Relaxed structures from a DFT study of these cases:
- MoCl5 adsorbed on a full inhibitor layer of acetic acid (bound by AcOH + OH* → C2H3O2* + H2O; 5.7 per nm²) on wurtzite CoO(0001) with 5.7 bridging OH per nm² (a model of cobalt's native oxide)
- the reaction [C2H3O2]* + MoCl5 → Cl* + [C2H3O2]MoCl4* at a full inhibitor layer of acetic acid (bound by AcOH + OH* → C2H3O2* + H2O; 5.7 per nm²) on wurtzite CoO(0001) with 5.7 bridging OH per nm² (a model of cobalt's native oxide)
- the reaction MoCl5 → MoCl4* + Cl* at a full inhibitor layer of acetic acid (bound by AcOH + OH* → C2H3O2* + H2O; 5.7 per nm²) on wurtzite CoO(0001) with 5.7 bridging OH per nm² (a model of cobalt's native oxide)
- MoCl5 adsorbed on a full inhibitor layer of acetic acid (bound by AcOH + OH* → C2H3O2* + H2O; 5.7 per nm²), less one molecule per cell, on wurtzite CoO(0001) with 5.7 bridging OH per nm² (a model of cobalt's native oxide)
- the reaction MoCl5 → MoCl4* + Cl* at a full inhibitor layer of acetic acid (bound by AcOH + OH* → C2H3O2* + H2O; 5.7 per nm²), less one molecule per cell, on wurtzite CoO(0001) with 5.7 bridging OH per nm² (a model of cobalt's native oxide)
- the reaction MoCl5 → MoCl5* (between the inhibitors) at a full inhibitor layer of acetic acid (bound by AcOH + OH* → C2H3O2* + H2O; 5.7 per nm²), less one molecule per cell, on wurtzite CoO(0001) with 5.7 bridging OH per nm² (a model of cobalt's native oxide)
- the reaction [C2H3O2]* + MoCl5 → Cl* + [C2H3O2]MoCl4* at a full inhibitor layer of acetic acid (bound by AcOH + OH* → C2H3O2* + H2O; 5.7 per nm²), less one molecule per cell, on wurtzite CoO(0001) with 5.7 bridging OH per nm² (a model of cobalt's native oxide)

They can include metastable forms and reference structures, such as a clean host or a free molecule. Learned potentials proposed many of the starting structures, and made any amorphous part.

A slab (C14Cl5Co48H30MoO63, net moment 2.9 μB), relaxed in r2SCAN+rVV10 with the first 40 atoms held:
161
Lattice="12.7368 0 0 -6.3684 11.0304 0 0 0 27.5" pbc="T T F"
H 1.754 0.906 6
H 8.122 0.905 6.001
H 0.161 3.662 6
H 6.529 3.664 6.001
H -1.429 6.42 6.001
H 4.937 6.42 6
H -3.023 9.176 6.001
H 3.343 9.177 6.001
O 1.616 0.841 6.953
O 7.983 0.842 6.953
O 4.662 0.851 7.036
O 11.029 0.853 7.035
O 0.023 3.599 6.952
O 3.07 3.609 7.035
O 6.391 3.6 6.953
O 9.437 3.61 7.036
O -1.568 6.356 6.953
O 1.477 6.366 7.035
O 4.799 6.357 6.953
O 7.845 6.368 7.035
O -3.161 9.113 6.953
O -0.115 9.124 7.035
O 3.206 9.114 6.953
O 6.253 9.125 7.036
Co -0.131 1.685 7.573
Co 6.237 1.686 7.574
Co -1.722 4.443 7.574
Co 4.645 4.444 7.574
Co -3.314 7.199 7.574
Co 3.053 7.201 7.574
Co -4.906 9.958 7.574
Co 1.461 9.959 7.574
Co 3.227 1.888 7.74
Co 9.595 1.89 7.74
Co 1.635 4.645 7.739
Co 8.002 4.647 7.74
Co 0.044 7.403 7.741
Co 6.411 7.405 7.739
Co -1.549 10.16 7.74
Co 4.818 10.162 7.739
O -0.06 1.839 9.53
O 6.323 1.83 9.526
O -1.676 4.603 9.527
O 4.696 4.607 9.549
O 3.133 7.329 9.547
O -3.203 7.369 9.519
O -4.781 10.109 9.525
O 1.604 10.112 9.513
O 3.166 1.838 9.688
O 9.524 1.847 9.683
O 1.563 4.571 9.691
O 7.862 4.592 9.666
O 0.012 7.306 9.679
O 6.262 7.327 9.667
O -1.621 10.1 9.678
O 4.772 10.131 9.678
Co 1.526 0.916 10.202
Co 7.9 0.91 10.206
Co -0.092 3.677 10.201
Co 6.244 3.656 10.234
Co -1.645 6.43 10.211
Co 7.923 6.474 10.218
Co 0.013 9.187 10.21
Co 3.167 9.163 10.196
Co 4.768 0.921 10.328
Co 9.483 3.703 10.295
Co 4.676 6.405 10.336
Co -3.232 9.175 10.269
Co 6.381 9.183 10.272
Co 11.122 0.945 10.354
Co 3.163 3.679 10.383
Co 1.597 6.402 10.387
O 7.967 0.819 12.14
O 1.515 0.906 12.14
O 6.26 3.537 12.146
O -0.126 3.68 12.139
O -1.547 6.442 12.146
O 7.978 6.529 12.131
O 0.066 9.183 12.143
O 3.288 9.16 12.126
O 9.403 3.716 12.249
O -3.147 9.126 12.22
O 6.43 9.151 12.19
O 4.756 0.869 12.283
O 11.049 0.947 12.317
O 3.17 3.657 12.341
O 4.704 6.397 12.288
O 1.601 6.374 12.357
Co 7.787 4.66 12.741
Co -0.037 1.857 12.846
Co -1.679 4.623 12.824
Co 1.678 10.027 12.767
Co -4.732 10.11 12.825
Co 4.856 10.091 12.848
Co 6.396 1.748 12.866
Co 3.119 1.778 12.902
Co 9.429 1.868 12.907
Co 1.5 4.486 12.941
Co -3.145 7.292 12.87
Co 0.01 7.37 12.874
Co -1.539 10.04 12.862
Co 6.346 7.31 12.993
Co 3.174 7.389 12.965
Co 4.794 4.574 13.124
O 6.512 5.424 13.976
O 3.093 1.16 14.735
O -2.073 4.834 14.716
O 1.893 9.922 14.676
O -4.417 10.256 14.73
O 6.765 1.743 14.762
O 9.003 1.987 14.793
O 0.09 2.129 14.751
O 0.929 4.219 14.781
O -3.165 6.803 14.758
O -0.241 7.685 14.774
O 2.997 7.968 14.831
O 6.189 8.021 14.82
O -1.364 9.637 14.754
O 5.205 10.042 14.752
H 6.527 5.492 14.942
C 2.614 0.141 15.304
C 0.43 3.202 15.339
Cl 4.073 4.107 15.302
C -2.669 5.775 15.313
C -0.796 8.672 15.341
C 2.537 9.034 15.322
C 5.837 9.111 15.345
C 7.875 1.857 15.357
C 2.844 0.017 16.778
C 0.255 3.236 16.826
C -2.788 5.656 16.804
C -0.813 8.683 16.841
C 2.759 9.344 16.771
C 6.163 9.304 16.796
H 3.422 10.21 16.816
C 7.836 1.89 16.855
H 3.819 0.428 17.025
H 7.167 8.933 16.983
H -0.486 2.504 17.14
H 9.648 4.643 17.068
Cl 6.391 5.724 17.134
H -3.608 10.011 17.095
H 6.072 10.35 17.078
H 7.13 1.146 17.223
H 7.456 2.868 17.165
H -0.013 4.237 17.152
H -1.801 5.827 17.241
H -3.492 6.38 17.204
H -0.071 7.998 17.246
H -1.805 8.366 17.17
H 1.816 9.635 17.232
H -0.659 9.696 17.21
H 2.091 0.607 17.305
H 8.825 1.737 17.278
H 1.218 2.995 17.285
Cl 2.325 5.975 17.336
H 3.191 8.508 17.308
H 5.483 8.701 17.401
Mo 4.31 4.968 17.695
Cl 4.205 2.832 18.394
Cl 4.515 5.859 19.816

A slab (C14Cl5Co48H30MoO63, net moment 2.6 μB), relaxed in r2SCAN+rVV10 with the first 40 atoms held:
161
Lattice="12.7368 0 0 -6.3684 11.0304 0 0 0 27.5" pbc="T T F"
H 1.754 0.906 6
H 8.122 0.905 6.001
H 0.161 3.662 6
H 6.529 3.664 6.001
H -1.429 6.42 6.001
H 4.937 6.42 6
H -3.023 9.176 6.001
H 3.343 9.177 6.001
O 1.616 0.841 6.953
O 7.983 0.842 6.953
O 4.662 0.851 7.036
O 11.029 0.853 7.035
O 0.023 3.599 6.952
O 3.07 3.609 7.035
O 6.391 3.6 6.953
O 9.437 3.61 7.036
O -1.568 6.356 6.953
O 1.477 6.366 7.035
O 4.799 6.357 6.953
O 7.845 6.368 7.035
O -3.161 9.113 6.953
O -0.115 9.124 7.035
O 3.206 9.114 6.953
O 6.253 9.125 7.036
Co -0.131 1.685 7.573
Co 6.237 1.686 7.574
Co -1.722 4.443 7.574
Co 4.645 4.444 7.574
Co -3.314 7.199 7.574
Co 3.053 7.201 7.574
Co -4.906 9.958 7.574
Co 1.461 9.959 7.574
Co 3.227 1.888 7.74
Co 9.595 1.89 7.74
Co 1.635 4.645 7.739
Co 8.002 4.647 7.74
Co 0.044 7.403 7.741
Co 6.411 7.405 7.739
Co -1.549 10.16 7.74
Co 4.818 10.162 7.739
O -0.056 1.837 9.53
O 6.328 1.824 9.524
O -1.676 4.599 9.527
O 4.693 4.607 9.548
O 3.134 7.328 9.546
O -3.203 7.365 9.518
O -4.78 10.103 9.525
O 1.604 10.107 9.512
O 3.169 1.835 9.688
O 9.528 1.842 9.683
O 1.563 4.567 9.691
O 7.865 4.589 9.666
O 0.011 7.303 9.677
O 6.262 7.325 9.667
O -1.619 10.095 9.678
O 4.776 10.129 9.678
Co 1.529 0.911 10.198
Co 7.904 0.904 10.207
Co -0.092 3.674 10.204
Co 6.244 3.652 10.227
Co -1.645 6.425 10.211
Co 7.922 6.472 10.22
Co 0.015 9.183 10.211
Co 3.17 9.162 10.196
Co 4.773 0.917 10.325
Co 9.484 3.698 10.297
Co 4.674 6.405 10.335
Co -3.23 9.171 10.27
Co 6.382 9.18 10.274
Co 11.127 0.942 10.355
Co 3.164 3.676 10.381
Co 1.596 6.401 10.382
O 7.966 0.816 12.14
O 1.518 0.905 12.137
O 6.248 3.535 12.139
O -0.134 3.679 12.141
O -1.551 6.435 12.146
O 7.971 6.525 12.13
O 0.061 9.176 12.14
O 3.287 9.152 12.125
O 9.395 3.708 12.249
O -3.152 9.129 12.22
O 6.427 9.15 12.191
O 4.76 0.866 12.279
O 11.058 0.938 12.318
O 3.158 3.648 12.339
O 4.698 6.393 12.284
O 1.601 6.374 12.351
Co 7.777 4.653 12.738
Co -0.034 1.855 12.847
Co -1.692 4.619 12.826
Co 1.674 10.021 12.768
Co -4.735 10.107 12.823
Co 6.4 1.747 12.862
Co 3.125 1.77 12.895
Co 9.434 1.859 12.906
Co 1.492 4.488 12.938
Co -3.15 7.291 12.863
Co 0.007 7.364 12.873
Co -1.538 10.036 12.863
Co 4.85 10.085 12.851
Co 6.34 7.306 12.995
Co 3.173 7.384 12.964
Co 4.782 4.566 13.118
O 6.496 5.415 13.973
O 3.118 1.141 14.722
O 0.116 2.148 14.75
O -2.108 4.828 14.715
O 1.886 9.91 14.679
O -4.435 10.264 14.728
O 6.781 1.777 14.756
O 9.025 1.96 14.798
O 0.894 4.261 14.775
O -3.177 6.809 14.754
O -0.249 7.674 14.773
O 2.995 7.958 14.829
O 6.195 8.019 14.823
O -1.374 9.626 14.757
O 5.196 10.033 14.754
H 6.511 5.482 14.938
C 2.615 0.138 15.298
C 0.399 3.241 15.332
Cl 4.033 4.119 15.294
C -2.702 5.773 15.309
C -0.813 8.655 15.341
C 2.531 9.023 15.322
C 5.834 9.106 15.348
C 7.892 1.858 15.356
C 2.834 0.02 16.774
C 0.153 3.292 16.808
C -2.848 5.644 16.797
C -0.853 8.65 16.841
C 2.745 9.325 16.774
C 6.154 9.299 16.799
H 3.367 10.221 16.831
C 7.842 1.874 16.855
H 3.805 0.434 17.029
H 9.533 4.643 17.043
H 7.162 8.936 16.988
H -0.689 2.653 17.069
H -0.006 4.315 17.134
Cl 6.357 5.718 17.13
H -1.852 8.337 17.15
H -3.621 10.016 17.095
H 6.055 10.344 17.084
H 7.181 1.082 17.205
H 7.399 2.82 17.176
H -3.525 6.395 17.195
H 1.791 9.562 17.243
H -0.696 9.657 17.225
H 2.074 0.611 17.289
H 8.835 1.769 17.284
H 1.048 2.92 17.315
H -1.863 5.759 17.253
Cl 2.293 5.979 17.34
H -0.123 7.955 17.25
H 3.216 8.502 17.299
H 5.479 8.69 17.402
Mo 4.276 4.964 17.689
Cl 4.17 2.831 18.388
Cl 4.483 5.854 19.81

A slab (C14Co48H30O63), relaxed in r2SCAN+rVV10 with the first 40 atoms held:
155
Lattice="12.7368 0 0 -6.3684 11.0304 0 0 0 25" pbc="T T F"
H 1.754 0.906 6.001
H 8.122 0.905 6.001
H 0.161 3.662 6
H 6.529 3.664 6.001
H -1.429 6.42 6.001
H 4.937 6.42 6.001
H -3.023 9.176 6.001
H 3.343 9.177 6.001
O 1.616 0.841 6.953
O 7.983 0.842 6.953
O 4.662 0.851 7.036
O 11.029 0.853 7.035
O 0.023 3.599 6.952
O 3.07 3.609 7.035
O 6.391 3.6 6.953
O 9.437 3.61 7.036
O -1.568 6.356 6.953
O 1.477 6.366 7.035
O 4.799 6.357 6.953
O 7.845 6.368 7.035
O -3.161 9.113 6.953
O -0.115 9.124 7.035
O 3.206 9.114 6.953
O 6.253 9.125 7.036
Co -0.131 1.685 7.573
Co 6.237 1.686 7.574
Co -1.722 4.443 7.574
Co 4.645 4.444 7.574
Co -3.314 7.199 7.574
Co 3.053 7.201 7.574
Co -4.906 9.958 7.574
Co 1.461 9.959 7.574
Co 3.227 1.888 7.74
Co 9.595 1.89 7.74
Co 1.635 4.645 7.739
Co 8.002 4.647 7.74
Co 0.044 7.403 7.741
Co 6.411 7.405 7.739
Co -1.549 10.16 7.74
Co 4.818 10.162 7.739
O -0.055 1.84 9.537
O 6.343 1.775 9.52
O -1.671 4.591 9.535
O 4.726 4.606 9.536
O 3.127 7.341 9.54
O -3.237 7.355 9.531
O -4.753 10.141 9.522
O 1.597 10.091 9.514
O 3.185 1.847 9.696
O 9.542 1.844 9.695
O 1.583 4.559 9.698
O 7.899 4.583 9.668
O -0.019 7.31 9.674
O 6.292 7.348 9.677
O -1.629 10.074 9.683
O 4.772 10.144 9.681
Co 1.538 0.939 10.212
Co 7.929 0.881 10.214
Co 6.284 3.618 10.173
Co -0.084 3.676 10.2
Co -1.668 6.421 10.21
Co 0.013 9.183 10.237
Co 3.168 9.172 10.209
Co 6.399 9.226 10.235
Co 4.775 0.896 10.319
Co 9.496 3.695 10.34
Co 1.578 6.415 10.336
Co 4.685 6.416 10.266
Co 7.917 6.444 10.27
Co -3.24 9.159 10.282
Co 11.134 0.949 10.381
Co 3.197 3.687 10.376
O 6.3 3.43 12.077
O -0.1 3.697 12.149
O 3.298 9.155 12.147
O 7.997 0.768 12.151
O 1.528 0.964 12.158
O -1.603 6.433 12.152
O 4.685 6.402 12.234
O 7.868 6.441 12.21
O -3.198 9.08 12.246
O 0.051 9.19 12.175
O 6.458 9.254 12.171
O 4.728 0.832 12.279
O 9.389 3.723 12.301
O 1.536 6.396 12.305
O 11.081 0.95 12.363
O 3.244 3.7 12.362
Co 6.408 1.665 12.825
Co -1.674 4.614 12.815
Co 6.273 7.409 12.791
Co 1.692 9.997 12.84
Co -4.7 10.172 12.846
Co 3.149 1.812 12.882
Co -0.025 1.893 12.891
Co 9.436 1.857 12.912
Co 1.539 4.526 12.863
Co 4.907 4.575 12.915
Co 7.732 4.589 12.87
Co -3.219 7.243 12.882
Co -0.047 7.374 12.876
Co 3.135 7.366 12.889
Co -1.575 10.008 12.859
Co 4.85 10.098 12.874
O 6.339 4.876 14.226
O 6.733 1.544 14.741
O -1.973 4.794 14.741
O -3.311 6.607 14.746
O 6.189 7.768 14.723
O 3.042 1.384 14.784
O 8.951 1.938 14.807
O 0.084 2.281 14.802
O 1.243 4.216 14.763
H 6.352 5.67 14.776
O -0.378 7.647 14.79
O 2.889 7.706 14.801
O -1.505 9.599 14.771
O 1.903 9.732 14.768
O 5.179 9.78 14.787
O -4.456 10.463 14.763
C 2.506 0.388 15.344
C 7.833 1.688 15.344
C 0.581 3.311 15.346
C -2.756 5.61 15.3
C -0.995 8.599 15.349
C 5.801 8.819 15.318
C 2.424 8.739 15.357
C 2.549 0.341 16.846
C 7.79 1.591 16.844
C 0.403 3.468 16.83
C -3.062 5.356 16.751
C -1.183 8.522 16.84
C 6.107 8.896 16.787
H 9.408 4.306 16.876
H 7.173 8.714 16.924
C 2.509 8.824 16.855
H -2.222 8.24 17.028
H 7.159 0.753 17.134
H 0.187 4.511 17.056
H 8.872 6.001 17.102
H 3.276 9.561 17.104
H 1.56 0.61 17.224
H 3.287 1.04 17.232
H 7.327 2.501 17.234
H -0.388 2.817 17.196
H 5.835 9.867 17.193
H -3.601 10.358 17.178
H 8.79 1.485 17.257
H 1.345 3.212 17.32
H -2.162 5.536 17.341
H -0.527 7.775 17.281
H 2.771 7.862 17.288
H 5.565 8.105 17.309
H 1.567 9.186 17.263
H -1.021 9.501 17.289

A slab (C14Co48H30O63), relaxed in r2SCAN+rVV10 with the first 40 atoms held:
155
Lattice="12.7368 0 0 -6.3684 11.0304 0 0 0 25" pbc="T T F"
H 1.754 0.906 6.001
H 8.122 0.905 6.001
H 0.161 3.662 6
H 6.529 3.664 6.001
H -1.429 6.42 6.001
H 4.937 6.42 6.001
H -3.023 9.176 6.001
H 3.343 9.177 6.001
O 1.616 0.841 6.953
O 7.983 0.842 6.953
O 4.662 0.851 7.036
O 11.029 0.853 7.035
O 0.023 3.599 6.952
O 3.07 3.609 7.035
O 6.391 3.6 6.953
O 9.437 3.61 7.036
O -1.568 6.356 6.953
O 1.477 6.366 7.035
O 4.799 6.357 6.953
O 7.845 6.368 7.035
O -3.161 9.113 6.953
O -0.115 9.124 7.035
O 3.206 9.114 6.953
O 6.253 9.125 7.036
Co -0.131 1.685 7.573
Co 6.237 1.686 7.574
Co -1.722 4.443 7.574
Co 4.645 4.444 7.574
Co -3.314 7.199 7.574
Co 3.053 7.201 7.574
Co -4.906 9.958 7.574
Co 1.461 9.959 7.574
Co 3.227 1.888 7.74
Co 9.595 1.89 7.74
Co 1.635 4.645 7.739
Co 8.002 4.647 7.74
Co 0.044 7.403 7.741
Co 6.411 7.405 7.739
Co -1.549 10.16 7.74
Co 4.818 10.162 7.739
O -0.057 1.841 9.537
O 6.341 1.777 9.52
O -1.673 4.592 9.535
O 4.724 4.607 9.536
O 3.125 7.342 9.54
O -3.239 7.357 9.531
O -4.754 10.142 9.522
O 1.595 10.093 9.514
O 3.183 1.849 9.696
O 9.541 1.846 9.695
O 1.582 4.561 9.698
O 7.897 4.584 9.668
O -0.022 7.313 9.674
O 6.291 7.351 9.677
O -1.631 10.076 9.683
O 4.77 10.146 9.681
Co 1.537 0.941 10.212
Co 7.928 0.883 10.214
Co 6.282 3.62 10.172
Co -0.085 3.678 10.2
Co -1.67 6.424 10.21
Co 0.011 9.185 10.239
Co 3.167 9.175 10.208
Co 6.397 9.228 10.235
Co 4.774 0.898 10.32
Co 9.494 3.696 10.34
Co 1.576 6.417 10.336
Co 4.683 6.418 10.265
Co 7.915 6.445 10.27
Co -3.242 9.161 10.283
Co 11.132 0.951 10.382
Co 3.195 3.688 10.378
O 6.297 3.431 12.076
O -0.102 3.698 12.148
O 3.297 9.156 12.147
O 7.996 0.771 12.151
O 1.527 0.964 12.157
O -1.605 6.434 12.152
O 4.684 6.402 12.232
O 7.867 6.441 12.209
O -3.2 9.081 12.247
O 0.051 9.192 12.177
O 6.455 9.255 12.172
O 4.725 0.831 12.279
O 9.387 3.722 12.301
O 1.535 6.397 12.304
O 11.08 0.951 12.364
O 3.241 3.701 12.363
Co 6.406 1.666 12.823
Co -1.676 4.615 12.813
Co 6.272 7.41 12.788
Co 1.693 9.999 12.839
Co -4.701 10.172 12.845
Co 3.147 1.813 12.884
Co -0.025 1.894 12.891
Co 9.434 1.859 12.915
Co 1.536 4.528 12.865
Co 4.905 4.575 12.915
Co 7.729 4.59 12.87
Co -3.221 7.244 12.883
Co -0.049 7.375 12.876
Co 3.134 7.367 12.889
Co -1.577 10.008 12.861
Co 4.848 10.099 12.877
O 6.337 4.876 14.226
O 6.726 1.537 14.738
O -1.976 4.791 14.739
O -3.315 6.604 14.747
O 6.184 7.762 14.721
O 3.034 1.387 14.785
O 8.945 1.928 14.808
O 0.078 2.287 14.801
O 1.231 4.225 14.763
H 6.349 5.671 14.775
O -0.386 7.645 14.79
O 2.872 7.699 14.799
O -1.512 9.598 14.773
O 1.891 9.729 14.767
O 5.169 9.771 14.79
O -4.465 10.466 14.763
C 2.494 0.392 15.345
C 7.826 1.67 15.343
C 0.565 3.321 15.344
C -2.76 5.607 15.298
C -1.004 8.596 15.349
C 5.79 8.809 15.319
C 2.395 8.728 15.356
C -3.065 5.35 16.749
C 2.53 0.345 16.846
C 7.789 1.553 16.841
C 0.371 3.48 16.825
C -1.196 8.514 16.839
C 6.094 8.881 16.788
H 9.408 4.299 16.871
H 7.164 8.721 16.923
C 2.453 8.791 16.856
H -2.234 8.224 17.022
H 7.05 0.809 17.133
H 0.241 4.534 17.064
H 8.868 5.992 17.102
H 3.321 9.396 17.129
H 1.528 0.569 17.22
H 3.237 1.072 17.239
H 8.773 1.305 17.234
H -0.48 2.894 17.165
H 1.57 9.29 17.249
H 5.804 9.843 17.202
H -3.579 10.371 17.176
H 7.471 2.515 17.252
H 1.274 3.132 17.331
H -2.165 5.53 17.339
H -0.535 7.773 17.281
H 2.563 7.796 17.283
H 5.569 8.075 17.304
H -1.042 9.494 17.291

A slab (C14Cl5Co48H30MoO63, net moment 2.8 μB), relaxed in r2SCAN+rVV10 with the first 40 atoms held:
161
Lattice="12.7368 0 0 -6.3684 11.0304 0 0 0 27.5" pbc="T T F"
H 1.754 0.906 6
H 8.122 0.905 6.001
H 0.161 3.662 6
H 6.529 3.664 6.001
H -1.429 6.42 6.001
H 4.937 6.42 6
H -3.023 9.176 6.001
H 3.343 9.177 6.001
O 1.616 0.841 6.953
O 7.983 0.842 6.953
O 4.662 0.851 7.036
O 11.029 0.853 7.035
O 0.023 3.599 6.952
O 3.07 3.609 7.035
O 6.391 3.6 6.953
O 9.437 3.61 7.036
O -1.568 6.356 6.953
O 1.477 6.366 7.035
O 4.799 6.357 6.953
O 7.845 6.368 7.035
O -3.161 9.113 6.953
O -0.115 9.124 7.035
O 3.206 9.114 6.953
O 6.253 9.125 7.036
Co -0.131 1.685 7.573
Co 6.237 1.686 7.574
Co -1.722 4.443 7.574
Co 4.645 4.444 7.574
Co -3.314 7.199 7.574
Co 3.053 7.201 7.574
Co -4.906 9.958 7.574
Co 1.461 9.959 7.574
Co 3.227 1.888 7.74
Co 9.595 1.89 7.74
Co 1.635 4.645 7.739
Co 8.002 4.647 7.74
Co 0.044 7.403 7.741
Co 6.411 7.405 7.739
Co -1.549 10.16 7.74
Co 4.818 10.162 7.739
O 6.317 1.828 9.546
O -0.03 1.859 9.518
O -1.671 4.614 9.524
O 4.741 4.561 9.546
O -3.268 7.338 9.541
O 3.132 7.325 9.536
O -4.767 10.142 9.517
O 1.578 10.119 9.51
O 3.176 1.829 9.689
O 9.516 1.832 9.681
O 1.576 4.575 9.683
O 7.88 4.58 9.689
O -0.029 7.333 9.673
O 6.325 7.327 9.672
O -1.625 10.106 9.687
O 4.772 10.122 9.665
Co 1.538 0.933 10.226
Co 7.884 0.901 10.239
Co -0.086 3.692 10.188
Co -1.677 6.444 10.217
Co 4.713 6.388 10.224
Co -3.241 9.163 10.249
Co 3.145 9.178 10.169
Co 6.397 9.2 10.232
Co 11.145 0.946 10.295
Co 6.285 3.629 10.314
Co 9.504 3.69 10.29
Co 1.56 6.422 10.327
Co 0.008 9.203 10.255
Co 4.769 0.924 10.377
Co 3.176 3.669 10.357
Co 7.914 6.429 10.358
O -0.134 3.7 12.118
O 3.264 9.165 12.098
O 7.947 0.796 12.163
O 1.504 0.914 12.153
O 11.144 0.937 12.242
O 9.481 3.662 12.24
O 4.75 6.361 12.169
O -1.61 6.464 12.151
O -3.19 9.083 12.199
O 0.076 9.206 12.186
O 6.435 9.197 12.154
O 4.732 0.882 12.33
O 6.309 3.537 12.252
O 3.141 3.663 12.307
O 1.479 6.381 12.285
O 7.838 6.392 12.321
Co 3.152 7.326 12.688
Co 9.492 1.801 12.81
Co -1.676 4.653 12.844
Co -1.578 10.028 12.803
Co -4.727 10.112 12.84
Co 4.835 10.093 12.81
Co -0.013 1.899 12.878
Co 1.492 4.516 12.876
Co 7.843 4.529 12.903
Co -3.233 7.266 12.907
Co -0.07 7.4 12.923
Co 6.25 7.394 12.927
Co 1.708 10.015 12.905
Co 3.096 1.78 13.007
Co 4.771 4.555 13.009
Co 6.426 1.684 13.108
O 3.055 7.426 14.626
O 9.409 1.489 14.687
O -0.156 2.38 14.734
Cl 4.828 2.662 14.713
O 1.175 4.198 14.744
O -1.837 5.004 14.74
O -1.411 9.751 14.705
O 5.114 9.953 14.716
O 7.219 1.006 14.836
O 2.424 1.279 14.793
O 4.968 5.471 14.784
O -3.08 6.881 14.8
O -0.319 7.785 14.828
O 6.219 7.992 14.777
O 2.025 9.413 14.768
O -4.402 10.123 14.756
H 4.233 6.092 14.988
Cl 7.782 4.248 15.168
C 8.375 1.116 15.327
C 0.445 3.332 15.316
C 2.526 8.38 15.286
C -0.859 8.812 15.343
C 5.798 9.059 15.307
C 2.296 0.161 15.357
C -2.47 5.919 15.351
Mo 5.608 4.471 16.375
C 2.553 0.123 16.833
C 8.601 0.811 16.773
C 0.315 3.426 16.801
C -2.48 5.846 16.846
C 2.485 8.196 16.769
C -0.894 8.939 16.836
C 6.089 9.286 16.758
H 9.523 0.24 16.874
H 3.495 0.637 17.033
H 1.794 7.376 16.973
H 7.064 8.875 17.003
H 6.028 10.347 16.989
H -0.541 2.852 17.148
H 0.246 4.468 17.104
H 3.451 7.849 17.132
H -0.634 9.961 17.114
H 7.751 0.29 17.204
H 1.236 3.034 17.24
H -2.634 4.815 17.159
H -1.504 6.167 17.216
H -1.921 8.764 17.161
H -3.793 10.136 17.21
H 1.768 0.681 17.346
H 8.727 1.759 17.299
Cl 3.482 4.839 17.299
H -3.259 6.483 17.257
H -0.24 8.224 17.324
H 2.168 9.098 17.282
H 5.355 8.75 17.362
Cl 5.908 2.626 17.733
Cl 6.561 6.067 17.687
